Relaxed point defects in HfSi2O6 (C2/c)

Each is one defect in a periodic cell, named by the atoms that it adds and removes. Nearby atoms may have rearranged, and its site needn't be the most stable one. Unless it was free, the lattice is the bulk crystal's, which may come from another functional.

One interstitial Ag atom (AgHf8O48Si16, net moment 1 μB), relaxed in r2SCAN with the lattice free:
73
Lattice="-9.8833 0 -0.0711 -1.741 -9.1849 5.0904 0 18.3698 0" pbc="T T T"
O -6.34 0.008 0.097
O -1.492 4.599 0.126
O -6.428 9.136 0.097
O -1.515 13.757 0.111
O -8.807 -0.441 0.594
O -3.97 3.972 0.644
O -8.917 8.57 0.616
O -3.987 13.18 0.668
O -8.831 2.32 1.108
O -3.884 6.891 1.054
O -8.83 11.494 1.055
O -3.896 16.149 1.065
Si -7.294 -0.679 1.212
Si -3.446 -0.679 1.24
Hf -10.312 1.039 1.191
Si -8.319 3.828 1.244
Si -2.421 3.828 1.209
Hf -5.37 5.62 1.226
Si -7.37 8.406 1.198
Hf -10.312 10.188 1.191
Si -8.296 12.998 1.221
Si -2.444 12.998 1.231
Hf -5.37 14.856 1.226
Ag -10.312 15.757 1.191
O -1.909 2.32 1.345
Si -3.37 8.406 1.254
O -6.845 -2.221 1.388
O -6.856 6.891 1.399
O -1.91 11.494 1.398
O -6.77 3.972 1.809
O -1.824 8.57 1.836
O -6.753 13.18 1.785
O -1.934 -0.441 1.858
O -9.248 4.599 2.326
O -9.225 13.757 2.341
O -4.4 0.008 2.355
O -4.312 9.136 2.355
O -7.299 9.153 2.629
O -2.36 -4.621 2.664
O -7.262 0.031 2.662
O -2.369 4.492 2.677
O -4.84 -4.017 3.193
O -9.775 0.538 3.168
O -4.87 5.113 3.191
O -9.774 9.732 3.175
O -9.703 6.826 3.625
O -4.715 11.426 3.576
Hf -11.165 -1.091 3.701
O -4.768 2.235 3.662
Si -3.32 5.265 3.726
Si -8.219 9.895 3.736
Hf -6.215 -5.687 3.755
Si -9.161 -3.92 3.817
Si -3.293 -3.873 3.77
O -9.64 -2.392 3.766
Si -8.235 0.712 3.765
Si -4.262 0.711 3.807
Hf -6.266 3.498 3.787
Si -9.188 5.312 3.773
O -2.841 6.793 3.777
Hf -1.316 8.094 3.842
Si -4.246 9.897 3.777
O -7.713 -6.95 3.881
O -2.778 -2.359 3.918
O -7.766 2.241 3.967
O -7.641 5.168 4.35
O -7.611 -4.072 4.352
O -2.707 0.547 4.368
O -2.706 9.723 4.375
O -10.112 -4.693 4.866
O -5.182 -0.031 4.914
O -10.121 4.563 4.879
O -5.22 9.216 4.881
